Relaxed surfaces of WBeN2 (P63mc)

Miller indices refer to the conventional cell with roughly a = 2.9 Å, c = 9.9 Å. A slab's termination, or an adsorbate's site, needn't be the most stable one. Unless it was free, the lattice is the bulk crystal's, which may come from another functional.

A (0001) slab (8 Be, 16 N and 8 W atoms), relaxed in r2SCAN with the first 20 atoms held:
32
Lattice="2.8496 0 0 0 4.9356 0 0 0 34.8993" pbc="T T F"
Be 0 1.645 12.41
Be 1.425 4.113 12.41
N 1.425 0.823 13.194
N 0 3.29 13.194
W 0 0 14.599
W 1.425 2.468 14.599
N 1.425 0.823 15.837
N 0 3.29 15.837
Be 1.425 0.823 17.45
Be 0 3.29 17.45
N 0 1.645 18.234
N 1.425 4.113 18.234
W 0 0 19.639
W 1.425 2.468 19.639
N 0 1.645 20.876
N 1.425 4.113 20.876
Be 0 1.645 22.489
Be 1.425 4.113 22.489
N 1.425 0.823 23.274
N 0 3.29 23.274
Be 1.425 0.756 7.737
N 0 1.542 8.181
N 1.425 4.18 8.339
W 1.425 2.503 9.518
W 0 4.918 9.651
N 0 1.682 10.782
N 1.425 4.08 10.829
W 0 4.927 24.627
W 1.425 2.481 24.785
N 1.425 0.73 26.043
N 0 3.373 25.997
Be 0 4.833 26.845

A (0001) slab (4 Be, 8 N and 4 W atoms), relaxed in r2SCAN with the first 8 atoms held:
16
Lattice="2.8496 0 0 -1.4248 2.4678 0 0 0 33.2862" pbc="T T F"
Be 0 1.645 12.41
N 1.425 0.823 13.194
W 0 0 14.599
N 1.425 0.823 15.837
Be 1.425 0.823 17.45
N 0 1.645 18.234
W 0 0 19.639
N 0 1.645 20.876
Be 1.425 0.823 7.517
N 0 1.645 7.864
W 0 0 9.534
N 0 1.645 10.786
Be 0 1.645 22.506
N 1.425 0.823 23.27
W 0 0 24.73
N 1.425 0.823 25.847
